Relaxed structures: amorphous SiO2/HfO2 with an oxide layer of 75% La and 25% Sr

Each slab has the added oxide between SiO2 below and HfO2 above. Learned potentials melted, quenched and relaxed it. DFT then relaxed only its middle, for up to 12 steps.

A slab (Hf24La6O107Si24Sr2), relaxed in r2SCAN:
163
Lattice="10.5 0 0 0 10.5 0 0 0 29" pbc="T T F"
O 3.771 7.743 5.147
O 9.585 5.311 5.25
O 9.933 0.17 5.425
O 9.465 2.635 5.373
O 1.26 6.575 5.424
O 5.697 9.625 5.428
O 1.648 9.165 5.525
O 7.476 1.032 5.788
Si 2.315 7.725 5.843
O 9.752 8.157 5.803
O 6.062 6.858 5.918
Si 5.131 8.196 5.934
Si 10.224 6.617 5.989
Si 9.016 1.282 6.141
O 4.958 1.707 6.124
Si 0.182 9.459 6.141
Si 9.757 3.975 6.179
Si 6.038 0.501 6.25
O 5.662 4.224 6.492
O 0.708 3.971 6.896
Si 4.71 3.021 7.062
O 3.136 3.356 7.09
Si 5.891 5.716 7.092
O 8.655 4.036 7.367
O 2.402 7.455 7.453
O 4.741 8.423 7.505
O 9.818 6.382 7.56
O 0.458 9.829 7.717
O 6.136 0.165 7.81
O 9.345 1.273 7.762
Si 1.774 3.389 7.961
O 4.539 5.926 7.984
O 7.151 5.95 8.081
Si 8.667 5.42 8.201
Si 3.788 7.325 8.26
O 1.317 1.88 8.392
Si 0.189 0.711 8.551
O 5.104 2.772 8.607
Si 5.894 1.318 9.1
O 1.94 4.329 9.227
O 9 5.297 9.786
O 3.486 7.496 9.806
O 7.19 1.7 9.877
O 10.442 0.496 10.111
O 4.735 0.676 10.157
Si 1.927 4.062 10.807
Sr 6.445 5.39 10.936
O 9.758 8.69 11.135
O 0.384 3.959 11.28
Si 9.563 4.92 11.308
Si 3.297 6.87 11.277
O 2.829 2.859 11.356
O 2.596 5.41 11.391
Si 10.295 10.179 11.491
Si 4.832 0.281 11.705
O 5.396 3.546 11.908
O 4.71 6.795 11.987
O 8.336 4.284 12.052
O 10.085 6.264 12.095
O 7.642 7.281 12.142
O 2.142 7.682 12.073
Sr 7.522 2.065 12.179
O 3.815 9.586 12.156
O 1.254 10.149 12.218
O 6.277 10.376 12.215
Si 9.2 7.661 12.271
Si 4.003 3.118 12.512
O 9.304 0.381 12.553
Si 2.352 9.135 12.793
O 4.361 1.429 12.917
La 5.861 8.342 13.389
O 9.491 8.306 13.728
O 3.369 3.859 13.756
La 1.772 5.7 14.073
O 2.434 8.796 14.335
Hf 9.037 10.261 14.512
Si 4.507 1.059 14.663
O 8.254 1.647 14.819
O 5.915 6.723 14.933
O 0.95 3.614 14.97
O 2.998 1.149 15.134
O 5.179 10.161 15.088
O 5.335 2.343 15.179
O 7.637 9.156 15.405
O 0.039 0.446 15.535
O 0.192 6.394 15.6
La 8.2 6.509 15.568
Hf 10.042 2.555 15.696
O 8.577 3.983 15.866
O 3.164 5.653 15.879
Hf 6.977 2.802 16.308
La 2.994 3.261 16.352
La 2.124 9.765 16.498
Hf 4.823 6.416 16.61
O 5.962 4.597 16.822
Hf 6.263 9.494 16.988
O 4.239 8.304 17.15
O 6.989 0.948 17.16
Si 0.323 6.432 17.224
O 6.745 7.519 17.345
O 10.473 2.536 17.607
O 9.214 6.628 17.641
O 2.431 1.267 17.717
O 1.135 7.776 17.651
O 0.772 5.101 17.987
O 4.514 2.834 18.19
O 7.507 3.048 18.325
O 4.585 5.948 18.601
O 7.722 9.581 18.65
O 0.195 10.112 18.632
O 5.12 10.09 18.636
Hf 5.773 4.366 18.858
Hf 0.788 1.387 19.049
Hf 7.594 1.098 19.173
Hf 4.005 1.172 19.25
La 9.428 4.391 19.238
Hf 7.781 7.573 19.173
O 7.387 5.493 19.271
Hf 4.176 8.203 19.361
O 2.708 9.74 19.38
Hf 0.93 8.507 19.59
O 9.399 1.858 19.927
O 5.945 1.765 20.035
O 2.501 7.302 20.044
O 9.659 7.438 20.017
O 2.389 2.001 20.103
O 5.982 7.678 20.062
O 4.248 3.45 21.661
O 0.743 3.451 21.668
O 7.747 3.451 21.665
O 0.748 8.701 21.678
O 4.249 8.702 21.678
O 7.751 8.705 21.679
O 0.747 0.924 21.865
O 4.247 0.922 21.864
O 7.747 0.923 21.872
O 0.749 6.176 21.866
O 4.248 6.176 21.861
O 7.748 6.178 21.866
Hf 2.497 2.04 22.148
Hf 5.997 2.038 22.15
Hf 9.496 2.041 22.154
Hf 2.499 7.293 22.159
Hf 5.998 7.293 22.158
Hf 9.499 7.294 22.16
Hf 4.247 4.703 23.246
Hf 7.746 4.703 23.25
Hf 0.747 4.704 23.252
Hf 0.747 9.958 23.261
Hf 4.247 9.957 23.261
Hf 7.747 9.955 23.265
O 2.498 3.411 23.617
O 5.996 3.409 23.619
O 9.494 3.411 23.625
O 2.497 8.664 23.632
O 5.999 8.661 23.634
O 9.5 8.663 23.635
O 2.497 0.607 23.682
O 5.994 0.604 23.686
O 9.498 0.606 23.686
O 2.499 5.851 23.679
O 5.995 5.85 23.679
O 9.497 5.851 23.68

A slab (Hf24La6O107Si24Sr2), relaxed in r2SCAN:
163
Lattice="10.5 0 0 0 10.5 0 0 0 30" pbc="T T F"
O 0.125 0.099 5.453
O 0.422 7.996 5.51
O 2.744 9.601 5.66
O 8.546 9.056 5.756
O 8.246 1.367 5.877
Si 1.164 9.407 5.918
O 8.871 6.288 6.02
O 7.656 3.997 6.061
Si 9.131 0.048 6.159
Si 9.46 7.758 6.24
O 4.395 0.877 6.609
O 6.388 6.367 6.597
O 4.925 8.612 6.674
Si 7.702 5.45 6.796
Si 3.871 9.848 6.844
Si 7.792 2.586 6.867
O 3.899 6.18 7.317
O 3.931 3.467 7.421
Si 5.206 7.167 7.357
O 6.352 2.299 7.52
O 1.158 9.436 7.53
Si 4.771 2.083 7.653
O 9.299 10.493 7.789
O 9.624 7.905 7.876
O 8.867 2.793 8.078
Si 3.706 4.853 8.253
Si 10.282 9.322 8.336
O 7.91 5.144 8.401
O 3.472 9.816 8.432
O 5.641 7.363 8.922
O 2.251 5.004 8.951
O 4.45 1.598 9.166
Si 8.786 3.986 9.189
O 4.713 5.076 9.506
O 10.315 4.348 9.59
Si 3.534 0.342 9.684
O 0.009 9.56 9.898
O 2.022 0.766 10.169
Si 1.26 4.794 10.204
Si 5.262 6.456 10.191
O 8.085 3.312 10.493
Si 0.565 0.335 10.724
O 10.036 1.569 10.756
O 4.218 10.127 10.942
O 1.012 6.211 10.954
O 4.341 7.459 11.123
O 6.369 5.943 11.242
O 1.975 3.812 11.311
Si 8.683 2.147 11.462
O 7.62 0.923 11.632
Si 4.609 8.88 11.902
O 4.527 4.221 12.083
O 9.434 5.277 12.225
O 9.85 7.841 12.181
O 6.212 9.143 12.239
Si 0.121 6.398 12.306
O 0.58 10.251 12.263
Si 3.06 3.628 12.544
Si 5.776 5.139 12.553
Si 7.152 10.369 12.775
O 9.064 2.791 12.93
O 6.995 4.189 12.998
O 3.131 2.123 13.121
Si 10.136 9.135 13.079
O 3.692 8.892 13.228
Si 8.59 4.349 13.258
O 8.595 9.688 13.351
O 0.99 6.444 13.627
O 5.454 6.201 13.743
O 2.777 4.54 13.866
O 6.621 0.503 14.129
La 2.285 0.173 14.193
La 3.048 6.846 14.5
O 0.397 9.043 14.465
O 8.684 5.108 14.675
O 1.114 2.253 15.038
La 7.317 7.138 15.028
La 8.311 0.313 15.68
La 3.18 3.224 15.686
O 3.971 0.938 15.79
O 3.916 5.363 16.241
O 5.341 7.995 16.287
O 2.76 8.992 16.281
O 0.273 0.262 16.438
Si 0.354 1.862 16.41
O 9.316 2.383 16.543
O 8.474 8.651 16.573
Sr 9.605 4.837 16.806
Hf 4.434 9.963 16.918
O 7.181 5.976 17.046
O 6.485 10.376 17.238
O 1.166 6.085 17.258
Hf 5.156 6.296 17.384
La 0.699 8.683 17.358
O 1.358 2.526 17.521
Hf 7.559 9.012 18.472
O 5.684 4.564 18.63
O 8.886 0.019 18.744
O 3.844 0.448 18.661
Sr 7.319 1.982 18.673
O 3.737 6.931 18.719
O 8.58 4.069 18.948
O 3.038 3.829 19.049
Hf 2.065 5.761 18.962
O 8.809 7.252 18.959
O 6.189 7.465 19.095
O 1.095 0.036 19.337
Hf 2.179 1.768 19.254
Hf 7.349 5.681 19.349
O 1.169 7.631 19.54
O 6.416 9.993 19.883
O 0.538 5.236 20.164
O 5.721 2.243 20.325
O 0.583 2.299 20.332
Hf 9.946 0.381 20.423
Hf 4.655 3.928 20.373
Hf 4.823 0.373 20.525
Hf 4.67 7.245 20.542
Hf 10.049 7.194 20.539
Hf 9.746 3.755 20.574
O 8.66 1.986 20.948
O 5.96 5.575 20.859
O 3.308 1.962 20.964
O 8.66 5.602 21.04
O 3.368 5.683 20.965
O 9.187 9.036 20.985
O 3.831 9.05 20.984
O 4.668 0.311 22.641
O 4.668 3.818 22.646
O 4.668 7.311 22.643
O 9.92 0.312 22.653
O 9.919 3.815 22.654
O 9.921 7.309 22.653
O 2.141 0.311 22.839
O 7.393 0.312 22.843
O 2.139 3.815 22.834
O 7.394 3.813 22.843
O 2.138 7.309 22.839
O 7.392 7.313 22.846
Hf 3.257 2.064 23.121
Hf 8.51 2.062 23.134
Hf 3.259 5.562 23.126
Hf 8.51 5.564 23.137
Hf 3.256 9.06 23.123
Hf 8.508 9.063 23.135
Hf 0.676 0.311 24.234
Hf 5.918 0.311 24.228
Hf 0.676 3.811 24.235
Hf 5.922 3.813 24.231
Hf 0.673 7.31 24.237
Hf 5.918 7.312 24.232
O 4.625 2.063 24.595
O 9.88 2.062 24.608
O 4.624 5.571 24.604
O 9.878 5.568 24.614
O 4.625 9.064 24.596
O 9.881 9.064 24.607
O 1.823 2.064 24.65
O 7.067 2.062 24.655
O 1.822 5.557 24.657
O 7.066 5.561 24.659
O 1.823 9.059 24.656
O 7.067 9.063 24.659

A slab (Hf24La6O107Si24Sr2), relaxed in r2SCAN:
163
Lattice="10.5 0 0 0 10.5 0 0 0 29" pbc="T T F"
O 7.008 1.477 5.06
O 7.602 4.289 5.093
O 7.91 9.407 5.146
O 3.692 1.853 5.261
O 8.846 6.849 5.319
O 3.615 4.779 5.361
O 2.352 7.379 5.436
O 5.194 10.15 5.464
O 0.074 8.82 5.669
Si 6.789 10.482 5.705
Si 7.038 2.917 5.83
O 2.514 9.981 5.763
Si 9.007 8.393 5.872
Si 3.836 0.393 6.014
Si 3.943 3.288 6.015
Si 7.943 5.652 5.966
Si 2.973 6.073 6.183
Si 1.629 8.667 6.157
O 6.534 6.389 6.278
O 5.534 3.272 6.371
O 1.665 5.462 6.935
O 8.116 2.613 6.996
O 2.869 3.189 7.245
O 4.109 6.675 7.189
O 8.678 5.124 7.33
O 6.96 10.434 7.325
O 0.127 3.354 7.548
O 8.649 8.45 7.47
O 3.984 0.674 7.62
Si 5.672 6.67 7.609
Si 1.584 4.051 7.713
Si 9.042 3.619 7.844
O 1.655 8.47 7.783
Si 7.398 9.168 8.246
O 6.181 8.06 8.305
O 0.494 0.325 8.415
O 5.913 5.393 8.577
Si 1.344 9.576 8.914
Si 4.021 0.387 9.201
O 1.678 4.44 9.332
O 8.719 3.075 9.355
O 7.947 9.675 9.622
O 2.724 10.033 9.593
La 9.405 0.759 9.883
O 4.089 1.883 9.857
O 5.168 10.065 10.043
O 0.464 8.938 10.14
Si 6.145 5.604 10.192
O 9.81 4.875 10.408
O 7.026 4.351 10.648
Si 0.902 4.914 10.701
O 6.864 6.981 10.729
O 4.692 5.599 10.913
Si 8.577 3.958 10.979
O 1.091 6.518 11.091
Si 0.28 7.885 11.358
Si 3.968 1.934 11.457
O 9.175 7.827 11.568
O 8.649 2.385 11.665
Si 5.421 9.969 11.667
Si 7.583 7.985 11.786
O 2.549 1.312 11.885
O 1.28 3.923 11.924
O 6.971 9.502 11.895
O 4.086 3.393 12.129
O 5.201 1.062 12.158
Si 4.401 4.987 12.384
O 9.707 0.284 12.544
O 8.639 4.672 12.547
O 4.518 9.039 12.601
O 0.825 8.624 12.728
Si 8.979 1.687 13.101
Hf 1.66 2.411 13.242
O 5.782 4.87 13.241
O 3.383 5.833 13.268
O 7.307 7.485 13.33
Si 0.159 9.859 13.565
Hf 7.574 5.525 13.847
O 10.176 2.471 13.888
O 1.286 0.33 14.207
O 7.833 1.509 14.201
Sr 5.513 2.601 14.362
La 3.984 7.714 14.357
O 3.022 2.712 14.522
O 9.776 9.335 14.827
O 7.317 4.101 15.307
O 8.653 6.371 15.49
O 5.906 6.775 15.589
La 7.611 8.601 15.677
La 9.14 2.648 16.038
O 0.434 4.467 15.985
O 2.84 8.324 16.419
Sr 2.545 3.444 16.619
La 1.043 9.876 16.558
O 5.813 9.871 16.557
O 5.143 4.111 16.805
Hf 6.699 5.408 16.811
Hf 10.016 5.868 16.889
O 8.551 4.553 17.449
O 1.603 1.313 17.522
O 9.077 0.812 17.552
O 10.498 7.771 17.625
O 7.565 7.227 17.794
O 4.096 1.759 17.881
Hf 5.458 0.28 18.225
La 3.411 7.783 18.607
O 6.635 1.892 18.704
Hf 5.102 3.477 18.714
O 3.327 4.834 18.654
O 0.048 4.939 18.76
O 6.643 4.759 18.991
O 1.578 9.579 19.09
Hf 2.54 1.169 19.3
O 6.957 9.796 19.287
Hf 8.383 0.902 19.355
Hf 8.616 4.611 19.496
O 5.371 7.127 19.599
Hf 7.159 7.829 19.631
Hf 0.25 8.193 19.552
O 4.114 10.079 19.576
O 1.423 2.721 19.821
Hf 1.763 4.64 19.809
O 1.62 6.758 19.84
O 9.063 2.76 20.032
O 9.004 6.597 20.079
O 9.436 9.734 20.08
O 4.044 2.693 20.182
O 2.741 1.126 21.704
O 7.99 1.109 21.704
O 2.741 4.62 21.698
O 7.99 4.609 21.698
O 2.74 8.128 21.701
O 7.99 8.112 21.702
O 0.02 1.119 21.9
O 5.27 1.117 21.897
O 0.02 4.617 21.9
O 5.27 4.617 21.894
O 0.018 8.121 21.901
O 5.27 8.12 21.896
Hf 4.154 2.867 22.183
Hf 9.406 2.866 22.185
Hf 4.158 6.368 22.179
Hf 9.408 6.366 22.185
Hf 4.153 9.869 22.186
Hf 9.404 9.869 22.188
Hf 1.49 1.122 23.291
Hf 6.739 1.112 23.288
Hf 1.495 4.619 23.286
Hf 6.743 4.612 23.284
Hf 1.492 8.122 23.288
Hf 6.741 8.112 23.287
O 0.345 2.871 23.716
O 2.788 2.875 23.66
O 5.594 2.865 23.711
O 8.035 2.86 23.657
O 0.35 6.371 23.711
O 2.791 6.372 23.652
O 5.597 6.365 23.708
O 8.04 6.356 23.657
O 0.343 9.874 23.717
O 2.786 9.873 23.661
O 5.593 9.865 23.715
O 8.035 9.857 23.662

A slab (Hf24La6O107Si24Sr2), relaxed in r2SCAN:
163
Lattice="10.5 0 0 0 10.5 0 0 0 29" pbc="T T F"
O 9.705 2.914 5.132
O 0.666 5.363 5.05
O 2.442 7.147 5.42
O 4.953 0.424 5.491
O 10.183 0.298 5.559
O 7.594 1.298 5.57
O 0.193 8.203 5.656
O 2.316 9.972 5.657
Si 9.18 1.547 5.909
Si 10.303 4.247 5.865
O 4.221 5.457 5.898
Si 0.956 6.766 5.873
O 5.508 2.968 6.026
O 4.506 8.368 6.118
Si 0.749 9.684 6.122
Si 6.073 1.426 6.173
O 6.653 5.391 6.163
Si 3.874 9.891 6.193
O 9.153 5.271 6.324
Si 3.725 6.947 6.356
Si 5.353 4.503 6.543
O 0.578 3.699 7.187
Si 7.882 5.614 7.169
O 9.308 1.839 7.507
O 0.909 6.389 7.472
O 6.154 0.969 7.738
O 7.91 7.113 7.819
O 0.769 9.697 7.755
O 3.804 10.355 7.757
O 3.369 6.848 7.952
O 5.13 4.514 8.164
Si 10.492 2.656 8.282
O 7.689 4.542 8.39
Si 4.909 0.551 8.707
O 1.204 1.643 8.66
Si 2.011 6.292 8.658
Si 0.964 0.057 9.121
O 2.377 4.791 9.22
Si 6.174 4.751 9.446
Si 8.104 6.857 9.452
O 5.628 9.844 9.508
O 9.858 3.288 9.599
O 4.375 1.648 9.759
O 1.518 7.123 9.935
O 6.611 6.351 9.95
O 2.199 9.94 10.018
O 8.798 8.168 10.056
O 10.085 10.424 10.079
O 9.14 5.768 10.153
O 7.164 3.786 10.474
Si 8.832 4.173 10.47
O 4.834 4.703 10.529
Si 3.207 4.455 10.567
Si 9.023 9.502 10.901
O 2.797 2.958 11.074
Si 5.892 10.041 11.063
O 7.484 9.897 11.267
Si 4.1 1.897 11.445
Si 2.938 9.647 11.44
O 4.618 9.091 11.631
O 5.626 0.981 11.735
O 2.773 5.392 11.833
O 9.129 3.881 12.011
La 0.827 6.786 12.021
O 3.142 0.649 12.057
Sr 4.908 6.586 12.43
O 2.232 8.642 12.45
O 9.593 9.211 12.425
La 7.119 2.781 12.684
O 4.575 2.888 12.72
O 8.208 0.835 13.522
La 2.307 3.515 13.679
Si 8.808 9.843 13.781
O 1.497 5.785 14.123
O 6.501 5.541 14.174
O 7.639 8.871 14.312
Sr 3.926 10.212 14.324
O 2.02 1.425 14.665
O 8.189 3.558 14.71
O 4.449 7.634 14.672
O 9.905 10.083 14.988
Si 7.18 4.632 15.31
O 5.222 1.403 15.418
O 3.43 3.648 15.823
La 2.503 6.974 15.785
La 6.476 7.503 15.771
Hf 0.937 0.467 15.945
La 8.074 1.493 15.908
O 2.444 9.453 16.028
Si 4.714 2.716 16.147
O 6.065 3.671 16.097
O 10.22 2.12 16.494
O 7.575 5.474 16.638
O 1.283 5.123 17.609
O 7.624 0.385 17.807
O 4.667 2.692 17.821
O 4.771 8.039 17.818
O 7.68 8.108 17.809
O 1.212 0.071 17.921
O 8.167 3.066 17.948
O 4.652 5.303 17.942
O 1.63 7.762 17.864
O 4.628 0.053 18.022
Hf 10.216 3.726 17.973
Hf 6.43 4.214 18.247
Hf 2.88 9.425 18.237
O 1.44 2.703 18.258
Hf 2.955 4.127 18.314
Hf 6.311 9.515 18.517
O 9.673 5.618 18.921
Hf 1.013 6.668 19.343
Hf 8.271 7.045 19.42
Hf 8.13 1.517 19.503
O 6.647 5.734 19.456
Hf 4.638 6.789 19.464
Hf 0.968 1.238 19.597
Hf 4.595 1.465 19.58
O 2.83 5.67 19.648
O 9.706 0.383 19.725
O 2.859 0.385 19.792
O 9.96 2.922 19.846
O 6.356 2.971 19.871
O 3.122 8.222 19.924
O 6.382 0.403 19.984
O 3.252 3.035 19.989
O 9.999 7.978 19.955
O 6.377 8.172 20.021
O 1.199 1.772 21.619
O 4.702 1.769 21.614
O 8.2 1.773 21.614
O 1.207 7.022 21.601
O 4.702 7.02 21.612
O 8.201 7.023 21.605
O 1.207 4.297 21.803
O 4.704 4.297 21.804
O 8.204 4.3 21.802
O 4.706 9.548 21.81
O 1.205 9.552 21.798
O 8.203 9.55 21.805
Hf 2.955 3.181 22.098
Hf 6.454 3.183 22.093
Hf 9.953 3.185 22.098
Hf 2.954 8.434 22.09
Hf 6.455 8.435 22.095
Hf 9.954 8.438 22.084
Hf 1.203 0.517 23.199
Hf 4.705 0.52 23.2
Hf 8.204 0.521 23.198
Hf 1.207 5.774 23.187
Hf 4.706 5.768 23.194
Hf 8.205 5.773 23.19
O 2.954 1.813 23.574
O 6.452 1.814 23.569
O 9.947 1.817 23.576
O 2.957 4.623 23.619
O 6.455 4.621 23.618
O 9.956 4.628 23.617
O 2.949 7.066 23.564
O 6.457 7.063 23.567
O 9.955 7.068 23.555
O 2.95 9.871 23.618
O 6.457 9.871 23.626
O 9.956 9.873 23.615

A slab (Hf24La6O107Si24Sr2), relaxed in r2SCAN:
163
Lattice="10.5 0 0 0 10.5 0 0 0 30" pbc="T T F"
O 6.724 8.22 5.338
O 9.567 7.525 5.359
O 1.742 6.793 5.815
O 4.538 7.1 5.859
Si 8.147 7.855 6.127
Si 0.199 6.823 6.338
Si 5.357 8.448 6.276
O 7.968 3.675 6.508
O 10.166 5.298 6.587
Si 3.17 6.574 6.587
O 4.016 9.436 6.618
O 6.979 1.038 6.8
O 5.403 3.307 6.788
O 3.407 5.007 6.839
O 8.493 9.266 6.909
O 7.877 6.436 6.972
Si 6.842 2.643 7.136
Si 8.683 5.002 7.193
O 6.141 8.973 7.633
Si 7.304 10.127 7.621
O 0.11 7.643 7.739
Si 4.506 4.257 7.755
O 3.148 7.397 7.992
Si 3.329 9.028 8.067
O 1.824 9.548 8.316
O 6.963 2.756 8.746
O 5.345 5.358 8.668
O 3.683 3.305 8.766
O 8.854 4.557 8.767
Si 0.592 8.653 8.903
O 7.638 0.006 9.148
O 9.391 1.949 9.393
O 4.172 9.455 9.383
O 10.077 9.801 9.387
Si 8.361 3.204 9.534
Si 9.037 0.413 9.842
O 2.167 5.437 9.861
Si 3.15 4.205 10.177
Si 5.598 5.804 10.207
O 5.619 7.411 10.168
O 0.864 7.723 10.191
Si 4.553 8.482 10.725
O 4.464 4.842 10.929
O 7.012 5.552 10.892
Si 1.933 6.718 10.922
La 4.004 0.995 10.976
O 8.221 3.408 11.115
O 3.331 7.511 11.097
O 2.458 3.148 11.193
O 8.805 0.243 11.421
O 2.324 9.997 11.432
O 5.135 9.53 11.776
O 0.183 2.024 11.867
Si 7.734 4.668 12.048
O 1.396 6.273 12.33
O 5.431 1.892 12.384
Si 1.495 2.711 12.549
Si 9.693 0.961 12.604
O 8.835 5.405 12.922
Si 1.879 10.358 12.917
O 2.434 1.421 13.008
O 6.64 4.151 13.125
O 0.238 10.264 13.125
La 9.919 7.546 13.167
Si 5.566 2.987 13.578
O 8.665 1.48 13.663
O 1.099 3.63 13.748
La 6.709 10.363 13.934
O 2.542 9.561 14.143
O 8.118 8.554 14.166
O 4.29 3.648 14.259
Sr 2.482 5.298 14.571
O 6.373 2.206 14.778
O 0.695 7.271 14.948
La 8.383 3.624 15.247
O 4.817 10.349 15.262
Si 3.245 10.202 15.5
O 2.675 1.162 15.884
O 9.112 1.721 16.245
La 4.734 2.392 16.508
Sr 8.18 7.835 16.593
O 2.804 9.23 16.73
O 7.182 10.233 16.735
O 10.151 4.194 16.764
Hf 1.395 7.624 16.75
O 6.833 4.087 16.904
O 2.768 6.272 16.895
Si 8.616 0.427 17.009
O 9.857 9.871 17.038
La 0.928 2.193 17.071
O 2.764 3.597 17.127
O 10.191 6.925 17.499
Hf 3.245 4.957 18.517
Hf 9.93 5.162 18.48
O 1.389 0.491 18.622
O 8.427 0.886 18.605
O 5.005 6.027 18.639
O 8.041 6.186 18.56
O 4.921 8.771 18.629
O 4.745 0.811 18.684
O 4.849 3.518 18.661
O 1.359 8.511 18.684
Hf 6.652 4.632 18.869
O 8.295 8.864 18.861
Hf 3.079 9.839 18.896
O 1.365 5.543 18.996
Hf 6.518 9.914 19.043
O 8.605 3.728 19.131
Hf 10.223 9.827 19.171
O 0.504 2.726 19.797
Hf 8.428 2.107 20.245
Hf 4.836 2.189 20.2
Hf 4.864 7.335 20.198
Hf 1.353 7.149 20.271
Hf 8.282 7.345 20.266
O 6.595 3.167 20.388
O 3.002 3.27 20.368
O 3.103 8.535 20.422
O 6.54 8.519 20.544
O 6.628 0.721 20.608
Si 1.778 2.213 20.622
O 9.977 5.926 20.619
O 3.192 6.014 20.627
O 10.145 8.385 20.55
O 9.869 0.589 20.73
O 2.863 0.858 20.664
O 6.607 5.957 20.695
O 1.333 1.87 22.334
O 4.844 1.871 22.331
O 8.338 1.877 22.332
O 1.341 7.119 22.327
O 4.836 7.121 22.329
O 8.336 7.124 22.326
O 1.338 4.59 22.523
O 4.837 4.592 22.519
O 8.337 4.597 22.527
O 1.335 9.842 22.524
O 4.837 9.844 22.528
O 8.336 9.847 22.523
Hf 3.086 0.456 22.814
Hf 6.587 0.462 22.816
Hf 10.086 0.462 22.816
Hf 3.087 5.708 22.81
Hf 6.586 5.71 22.809
Hf 10.089 5.708 22.809
Hf 1.336 3.123 23.917
Hf 4.838 3.124 23.914
Hf 8.337 3.124 23.918
Hf 1.336 8.37 23.913
Hf 4.836 8.371 23.915
Hf 8.336 8.374 23.911
O 3.089 1.827 24.284
O 6.591 1.829 24.292
O 10.084 1.828 24.292
O 3.088 4.269 24.34
O 6.584 4.272 24.338
O 10.088 4.271 24.341
O 3.087 7.075 24.285
O 6.586 7.078 24.284
O 10.089 7.078 24.281
O 3.083 9.518 24.343
O 6.587 9.52 24.341
O 10.085 9.519 24.34

A slab (Hf24La6O107Si24Sr2), relaxed in r2SCAN:
163
Lattice="10.5 0 0 0 10.5 0 0 0 30" pbc="T T F"
O 8.241 4.316 5.459
O 5.349 4.508 5.591
O 0.232 5.026 5.578
O 10.277 2.437 5.98
O 2.716 5.594 5.992
O 0.695 7.567 6.049
Si 9.689 3.949 6.164
O 0.072 10.287 6.227
Si 6.854 4.629 6.274
O 8.18 1.117 6.421
Si 1.188 6.043 6.396
O 2.595 9.152 6.407
Si 3.985 4.705 6.517
O 5.634 1.477 6.64
Si 0.996 9.025 6.715
Si 9.772 1.103 6.779
O 3.477 3.138 6.756
O 6.851 6.189 6.783
O 5.046 8.304 7.22
Si 7.044 1.832 7.335
O 6.988 3.467 7.425
Si 4.295 1.884 7.453
Si 3.743 9.258 7.557
Si 5.669 6.847 7.723
O 3.729 0.395 7.77
O 9.613 4.097 7.792
O 4.532 5.652 7.768
O 0.929 5.877 8.007
O 0.747 9.041 8.326
O 9.845 1.242 8.43
O 7.288 1.22 8.832
O 4.702 2.615 8.837
Si 10.188 5.199 8.83
O 3.22 8.6 8.95
O 8.946 6.193 9.114
O 6.398 7.083 9.148
Si 8.705 1.239 9.604
O 6.388 4.685 9.664
Si 1.705 8.883 9.655
Si 7.42 5.977 9.774
Si 5.177 3.604 10.039
O 0.641 4.578 10.022
O 1.947 2.384 10.44
O 3.672 4.351 10.431
O 1.749 10.327 10.4
O 8.645 2.621 10.485
O 8.635 10.461 10.608
Si 1.991 3.956 10.735
O 1.405 7.774 10.752
O 6.002 2.756 11.18
Si 2.352 1.042 11.264
O 7.721 6.31 11.296
Sr 4.005 6.883 11.328
O 3.954 0.962 11.419
Si 7.575 2.709 11.742
O 6.158 10.207 11.927
Si 7.788 10.37 12.041
O 1.849 4.44 12.258
O 5.573 5.361 12.476
O 7.928 1.399 12.627
O 7.8 4.014 12.64
Si 7.169 5.536 12.632
Si 4.899 0.473 12.687
O 1.734 1.147 12.731
O 8.401 9.169 12.9
O 2.811 7.621 13.25
La 0.431 8.011 13.165
O 3.918 9.972 13.52
O 5.492 7.985 13.623
O 5.337 1.606 13.712
Si 1.258 4.351 13.825
O 7.828 6.328 13.829
O 0.434 2.923 13.986
La 4.799 3.791 14.127
O 0.353 5.685 14.121
Si 3.987 8.428 14.069
Si 1.007 1.333 14.182
O 0.298 10.326 14.302
Hf 7.331 8.153 14.506
O 2.649 4.416 14.647
O 9.483 7.96 15.181
O 1.896 1.543 15.515
O 5.213 5.355 15.573
O 3.668 8.322 15.621
O 7.573 9.827 15.74
O 9.7 1.381 16.083
Hf 9.693 9.883 16.116
Hf 10.01 6.035 16.189
O 6.707 7.405 16.239
O 8.35 5.043 16.447
La 3.086 6.107 16.502
O 0.818 4.56 16.596
O 1.098 7.299 16.694
Sr 3.1 10.353 16.828
Hf 0.651 2.638 16.986
La 7.503 1.655 17.064
Hf 6.52 5.463 17.129
O 6.123 3.389 17.213
O 0.637 9.716 17.483
Hf 6.652 8.799 17.719
O 5.561 0.157 17.806
O 8.573 9.902 18.024
O 9.597 2.853 18.231
O 4.652 5.496 18.167
O 2.032 2.217 18.296
O 9.745 6.663 18.281
O 4.767 8.257 18.283
Hf 0.726 8.009 18.563
O 7.091 6.959 18.691
O 2.269 6.904 19.076
O 2.78 10.024 19.245
La 5.342 3.299 19.474
O 7.459 4.581 19.539
O 7.465 1.661 19.582
Hf 4.106 6.721 19.726
Hf 4.766 10.003 19.668
O 6.791 9.392 19.834
Hf 8.559 6.413 19.941
Hf 8.854 3.154 20.013
Hf 8.497 10.28 20.037
O 9.695 8.424 20.299
La 1.964 1.271 20.357
O 4.465 1.344 20.52
O 9.914 1.327 20.584
O 9.792 4.907 20.582
O 4.592 5.014 20.662
O 4.569 8.349 20.733
O 8.48 3.146 22.232
O 3.231 3.153 22.232
O 3.23 6.648 22.231
O 8.479 6.65 22.231
O 3.229 10.147 22.23
O 8.479 10.149 22.233
O 0.51 3.148 22.428
O 5.759 3.148 22.429
O 0.508 6.644 22.428
O 5.758 6.65 22.427
O 0.506 10.146 22.428
O 5.759 10.149 22.428
Hf 4.647 1.397 22.712
Hf 9.895 1.398 22.714
Hf 4.645 4.899 22.715
Hf 9.895 4.895 22.715
Hf 4.645 8.399 22.713
Hf 9.894 8.395 22.714
Hf 1.983 3.147 23.818
Hf 7.232 3.147 23.818
Hf 1.982 6.645 23.818
Hf 7.231 6.648 23.817
Hf 1.981 10.146 23.815
Hf 7.233 10.148 23.819
O 0.837 1.398 24.241
O 3.279 1.399 24.183
O 6.087 1.397 24.243
O 8.529 1.401 24.189
O 0.836 4.896 24.244
O 3.279 4.901 24.19
O 6.085 4.899 24.242
O 8.526 4.899 24.186
O 0.838 8.396 24.238
O 3.279 8.398 24.188
O 6.088 8.4 24.241
O 8.53 8.398 24.19
